Relaxed structures from a DFT study of SiBrN(CH3)2 adsorbed on Si-terminated C54-TiSi2(111)

They can include metastable forms and reference structures, such as a clean host or a free molecule. Learned potentials proposed many of the starting structures, and made any amorphous part.

A slab (BrC2H6NSi49Ti24), relaxed in rev-vdW-DF2 with the first 30 atoms held:
83
Lattice="11.8869 0 0 -3.2621 11.4608 0 0 0 25" pbc="T T F"
Si 0.07 2.651 6
Si 6.014 2.651 6
Si 2.945 6.471 6
Si 8.889 6.471 6
Si -0.123 10.292 6
Si 5.82 10.292 6
Si 3.042 1.896 6.934
Si 8.986 1.896 6.934
Si -0.026 5.716 6.934
Si 5.917 5.716 6.934
Si 2.849 9.536 6.934
Si 8.792 9.536 6.934
Ti 5.072 0.384 7.256
Ti 11.016 0.384 7.256
Ti 2.004 4.204 7.256
Ti 7.947 4.204 7.256
Ti -1.065 8.024 7.256
Ti 4.879 8.024 7.256
Ti -0.968 3.448 8.19
Ti 4.975 3.448 8.19
Ti 1.907 7.269 8.19
Ti 7.85 7.269 8.19
Ti -1.162 11.089 8.19
Ti 4.782 11.089 8.19
Si 1.062 1.936 8.512
Si 7.005 1.936 8.512
Si 3.937 5.757 8.512
Si 9.88 5.757 8.512
Si 0.868 9.577 8.512
Si 6.812 9.577 8.512
Si 0.906 5.048 9.43
Si 4.009 1.204 9.462
Si 9.935 1.2 9.454
Si 6.873 5.029 9.465
Si 3.809 8.847 9.459
Si -2.146 8.852 9.452
Si 2.901 3.436 9.733
Si 8.875 3.456 9.728
Si -0.151 7.289 9.726
Si 5.798 7.27 9.736
Si 2.739 11.091 9.739
Si 8.662 11.093 9.718
Si 5.933 2.701 10.518
Si 2.826 6.503 10.539
Si 8.765 6.523 10.545
Si -0.24 10.339 10.544
Si -0.064 2.733 10.563
Si 5.697 10.34 10.553
Ti 1.98 1.183 11.094
Ti -1.082 5.025 11.102
Ti 1.805 8.822 11.127
Ti 7.742 8.823 11.125
Ti 7.954 1.194 11.159
Ti 4.875 4.98 11.15
Ti 4.939 0.436 11.902
Ti 10.888 0.437 11.895
Ti 1.819 4.282 11.911
Ti 7.848 4.262 11.897
Ti -1.222 8.093 11.894
Ti 4.749 8.082 11.9
Si 0.722 6.594 12.241
Si -2.302 10.39 12.227
Si 9.9 2.779 12.279
Si 6.692 6.555 12.269
Si 3.636 10.388 12.266
Si 3.762 2.681 12.365
Si 6.116 2.663 12.877
Si 9.033 6.427 12.906
Si 3.056 6.452 12.895
Si 0.043 10.219 12.9
Si 5.972 10.251 12.919
Si 0.356 2.403 12.998
Si 2.345 3.606 14.188
H 2.324 0.647 14.766
N 1.109 2.376 14.88
C 1.579 1.092 15.439
H -0.216 3.969 15.362
H 0.727 0.399 15.536
C 0.133 3.02 15.796
H 11.156 2.352 15.934
Br 3.544 4.194 16.029
H 2.035 1.258 16.428
H 0.606 3.22 16.77

A slab (BrC2H6NSi49Ti24), relaxed in rev-vdW-DF2 with the first 30 atoms held:
83
Lattice="11.8869 0 0 -3.2621 11.4608 0 0 0 25" pbc="T T F"
Si 0.07 2.651 6
Si 6.014 2.651 6
Si 2.945 6.471 6
Si 8.889 6.471 6
Si -0.123 10.292 6
Si 5.82 10.292 6
Si 3.042 1.896 6.934
Si 8.986 1.896 6.934
Si -0.026 5.716 6.934
Si 5.917 5.716 6.934
Si 2.849 9.536 6.934
Si 8.792 9.536 6.934
Ti 5.072 0.384 7.256
Ti 11.016 0.384 7.256
Ti 2.004 4.204 7.256
Ti 7.947 4.204 7.256
Ti -1.065 8.024 7.256
Ti 4.879 8.024 7.256
Ti -0.968 3.448 8.19
Ti 4.975 3.448 8.19
Ti 1.907 7.269 8.19
Ti 7.85 7.269 8.19
Ti -1.162 11.089 8.19
Ti 4.782 11.089 8.19
Si 1.062 1.936 8.512
Si 7.005 1.936 8.512
Si 3.937 5.757 8.512
Si 9.88 5.757 8.512
Si 0.868 9.577 8.512
Si 6.812 9.577 8.512
Si 3.784 8.87 9.428
Si 3.995 1.209 9.458
Si 9.935 1.204 9.454
Si 0.923 5.019 9.461
Si 6.88 5.024 9.46
Si -2.133 8.86 9.458
Si 2.916 3.449 9.733
Si 8.871 3.453 9.728
Si -0.139 7.275 9.734
Si 5.786 7.266 9.713
Si 2.728 11.108 9.724
Si 8.664 11.096 9.735
Si 5.894 2.699 10.544
Si 2.826 6.528 10.526
Si 8.802 6.542 10.527
Si -0.239 10.337 10.543
Si -0.056 2.689 10.55
Si 5.676 10.351 10.568
Ti 1.999 1.179 11.129
Ti 7.928 1.197 11.097
Ti -1.079 4.997 11.142
Ti 4.866 4.997 11.116
Ti 1.812 8.833 11.148
Ti 7.745 8.828 11.126
Ti 4.959 0.434 11.901
Ti 10.836 0.404 11.915
Ti 1.86 4.254 11.912
Ti 7.823 4.257 11.897
Ti -1.202 8.103 11.882
Ti 4.719 8.084 11.89
Si 3.824 2.737 12.246
Si 9.765 2.73 12.255
Si 6.701 6.534 12.277
Si 0.738 6.579 12.262
Si -2.324 10.396 12.274
Si 3.734 10.421 12.257
Si 0.206 2.571 12.912
Si 6.152 2.631 12.907
Si 3.057 6.411 12.872
Si 9.039 6.426 12.892
Si 0.015 10.261 12.903
Si 6.075 10.083 13.048
Si 5.486 7.644 14.15
H 8.278 8.64 14.712
N 6.236 9.18 14.891
C 7.609 9.129 15.434
H 4.301 9.88 15.426
H 7.969 10.156 15.608
C 5.318 9.848 15.846
Br 5.395 6.216 15.914
H 5.662 10.879 16.018
H 7.62 8.566 16.381
H 5.298 9.298 16.799

A slab (BrC2H6NSi49Ti24), relaxed in rev-vdW-DF2 with the first 30 atoms held:
83
Lattice="11.8869 0 0 -3.2621 11.4608 0 0 0 25" pbc="T T F"
Si 0.07 2.651 6
Si 6.014 2.651 6
Si 2.945 6.471 6
Si 8.889 6.471 6
Si -0.123 10.292 6
Si 5.82 10.292 6
Si 3.042 1.896 6.934
Si 8.986 1.896 6.934
Si -0.026 5.716 6.934
Si 5.917 5.716 6.934
Si 2.849 9.536 6.934
Si 8.792 9.536 6.934
Ti 5.072 0.384 7.256
Ti 11.016 0.384 7.256
Ti 2.004 4.204 7.256
Ti 7.947 4.204 7.256
Ti -1.065 8.024 7.256
Ti 4.879 8.024 7.256
Ti -0.968 3.448 8.19
Ti 4.975 3.448 8.19
Ti 1.907 7.269 8.19
Ti 7.85 7.269 8.19
Ti -1.162 11.089 8.19
Ti 4.782 11.089 8.19
Si 1.062 1.936 8.512
Si 7.005 1.936 8.512
Si 3.937 5.757 8.512
Si 9.88 5.757 8.512
Si 0.868 9.577 8.512
Si 6.812 9.577 8.512
Si 9.924 1.229 9.444
Si 3.996 1.217 9.454
Si 0.926 5.031 9.456
Si 6.868 5.031 9.457
Si -2.14 8.848 9.457
Si 3.793 8.844 9.455
Si 2.921 3.457 9.73
Si 8.861 3.465 9.735
Si -0.144 7.275 9.735
Si 5.788 7.267 9.728
Si 2.731 11.1 9.735
Si 8.652 11.094 9.734
Si -0.055 2.698 10.536
Si 5.891 2.7 10.541
Si 2.819 6.516 10.546
Si 8.769 6.514 10.544
Si -0.213 10.356 10.525
Si 5.693 10.35 10.506
Ti 1.998 1.185 11.125
Ti 7.934 1.184 11.148
Ti -1.078 5.005 11.131
Ti 4.867 5.004 11.124
Ti 1.796 8.823 11.137
Ti 7.729 8.814 11.108
Ti 4.921 0.464 11.887
Ti 1.861 4.275 11.89
Ti 7.797 4.272 11.899
Ti -1.197 8.081 11.897
Ti 4.728 8.09 11.895
Ti 10.882 0.454 11.97
Si -2.323 10.352 12.226
Si 3.797 2.756 12.278
Si 9.755 2.765 12.255
Si 0.747 6.567 12.267
Si 6.68 6.574 12.257
Si 3.599 10.399 12.272
Si 5.92 10.251 12.83
Si 0.214 2.627 12.901
Si 6.134 2.622 12.9
Si 3.083 6.431 12.909
Si 9.013 6.453 12.905
Si 0.008 10.261 12.888
Si 8.308 11.191 14.288
H 6.616 8.306 15.401
N 8.07 9.863 15.365
H 5.954 9.965 15.435
Br 1.231 0.996 15.502
H -1.742 9.575 15.685
H 9.143 8.108 15.819
C 6.782 9.331 15.785
C 9.179 9.192 16.037
H 6.732 9.3 16.889
H 9.124 9.332 17.131

A slab (BrC2H6NSi49Ti24), relaxed in rev-vdW-DF2 with the first 30 atoms held:
83
Lattice="11.8869 0 0 -3.2621 11.4608 0 0 0 25" pbc="T T F"
Si 0.07 2.651 6
Si 6.014 2.651 6
Si 2.945 6.471 6
Si 8.889 6.471 6
Si -0.123 10.292 6
Si 5.82 10.292 6
Si 3.042 1.896 6.934
Si 8.986 1.896 6.934
Si -0.026 5.716 6.934
Si 5.917 5.716 6.934
Si 2.849 9.536 6.934
Si 8.792 9.536 6.934
Ti 5.072 0.384 7.256
Ti 11.016 0.384 7.256
Ti 2.004 4.204 7.256
Ti 7.947 4.204 7.256
Ti -1.065 8.024 7.256
Ti 4.879 8.024 7.256
Ti -0.968 3.448 8.19
Ti 4.975 3.448 8.19
Ti 1.907 7.269 8.19
Ti 7.85 7.269 8.19
Ti -1.162 11.089 8.19
Ti 4.782 11.089 8.19
Si 1.062 1.936 8.512
Si 7.005 1.936 8.512
Si 3.937 5.757 8.512
Si 9.88 5.757 8.512
Si 0.868 9.577 8.512
Si 6.812 9.577 8.512
Si 4.012 1.203 9.449
Si 9.933 1.208 9.449
Si 0.931 5.029 9.461
Si 6.861 5.044 9.451
Si -2.142 8.85 9.453
Si 3.804 8.84 9.456
Si 2.932 3.448 9.748
Si 8.826 3.471 9.687
Si -0.15 7.269 9.724
Si 5.802 7.286 9.722
Si 2.716 11.069 9.724
Si 8.67 11.094 9.73
Si 5.874 2.71 10.545
Si 2.833 6.518 10.533
Si -0.238 10.318 10.542
Si 5.703 10.32 10.539
Si 8.747 6.549 10.564
Si 0.031 2.691 10.674
Ti 7.879 1.129 11.044
Ti 2.048 1.151 11.11
Ti -1.086 5.024 11.108
Ti 1.812 8.811 11.124
Ti 7.743 8.846 11.104
Ti 4.877 5.011 11.153
Ti 4.949 0.425 11.902
Ti 10.921 0.446 11.9
Ti 1.851 4.239 11.923
Ti 7.856 4.255 11.946
Ti -1.224 8.069 11.89
Ti 4.78 8.057 11.902
Si 9.72 2.624 11.985
Si 0.74 6.569 12.249
Si 3.828 2.732 12.292
Si 6.837 6.586 12.266
Si -2.293 10.397 12.266
Si 3.643 10.358 12.258
Si 6.18 2.588 12.904
Si 3.072 6.415 12.886
Si 0.039 10.205 12.899
Si 5.983 10.272 12.897
Si 9.176 6.32 13.049
Si -0.171 3.243 13.211
Si 9.5 3.904 14.038
N 9.494 5.604 14.874
H -0.289 5.854 14.896
H 7.405 5.483 15.255
C -1.152 6.04 15.549
C 8.317 5.856 15.744
H -1.211 7.12 15.763
Br 9.123 2.537 15.867
H 8.218 6.94 15.912
H -1.025 5.482 16.489
H 8.446 5.336 16.704

A slab (BrC2H6NSi49Ti24), relaxed in rev-vdW-DF2 with the first 30 atoms held:
83
Lattice="11.8869 0 0 -3.2621 11.4608 0 0 0 25" pbc="T T F"
Si 0.07 2.651 6
Si 6.014 2.651 6
Si 2.945 6.471 6
Si 8.889 6.471 6
Si -0.123 10.292 6
Si 5.82 10.292 6
Si 3.042 1.896 6.934
Si 8.986 1.896 6.934
Si -0.026 5.716 6.934
Si 5.917 5.716 6.934
Si 2.849 9.536 6.934
Si 8.792 9.536 6.934
Ti 5.072 0.384 7.256
Ti 11.016 0.384 7.256
Ti 2.004 4.204 7.256
Ti 7.947 4.204 7.256
Ti -1.065 8.024 7.256
Ti 4.879 8.024 7.256
Ti -0.968 3.448 8.19
Ti 4.975 3.448 8.19
Ti 1.907 7.269 8.19
Ti 7.85 7.269 8.19
Ti -1.162 11.089 8.19
Ti 4.782 11.089 8.19
Si 1.062 1.936 8.512
Si 7.005 1.936 8.512
Si 3.937 5.757 8.512
Si 9.88 5.757 8.512
Si 0.868 9.577 8.512
Si 6.812 9.577 8.512
Si 6.849 5.046 9.429
Si 3.99 1.212 9.451
Si 9.944 1.211 9.47
Si 0.92 5.024 9.468
Si -2.137 8.851 9.46
Si 3.793 8.852 9.453
Si 8.875 3.444 9.75
Si 2.925 3.456 9.718
Si -0.151 7.268 9.737
Si 5.794 7.283 9.733
Si 2.723 11.105 9.726
Si 8.677 11.093 9.74
Si -0.039 2.684 10.49
Si 2.817 6.525 10.543
Si 8.765 6.506 10.526
Si -0.247 10.344 10.544
Si 5.702 10.342 10.535
Si 5.916 2.728 10.624
Ti 2.001 1.188 11.143
Ti 7.952 1.189 11.137
Ti 4.85 5.015 11.101
Ti 1.792 8.825 11.129
Ti 7.738 8.815 11.127
Ti -1.091 4.97 11.168
Ti 4.918 0.414 11.908
Ti 10.865 0.456 11.896
Ti 1.897 4.265 11.891
Ti 7.79 4.3 11.86
Ti -1.203 8.082 11.903
Ti 4.72 8.093 11.892
Si 3.907 2.771 12.229
Si 3.632 10.384 12.233
Si 0.739 6.554 12.264
Si 6.641 6.571 12.254
Si -2.337 10.389 12.257
Si 9.591 2.656 12.691
Si 0.125 2.67 12.807
Si 3.085 6.426 12.903
Si 8.985 6.467 12.875
Si -0.005 10.232 12.912
Si 5.97 10.229 12.889
Si 6.227 2.315 13.029
Si 7.685 3.744 14.246
N 9.163 2.723 14.721
H 8.201 0.84 14.861
H 10.331 4.489 14.964
C 8.936 1.437 15.417
H 9.883 0.878 15.474
H -0.78 2.98 15.531
C 10.155 3.53 15.475
Br 6.847 4.53 16.203
H 8.558 1.626 16.435
H 9.784 3.724 16.493
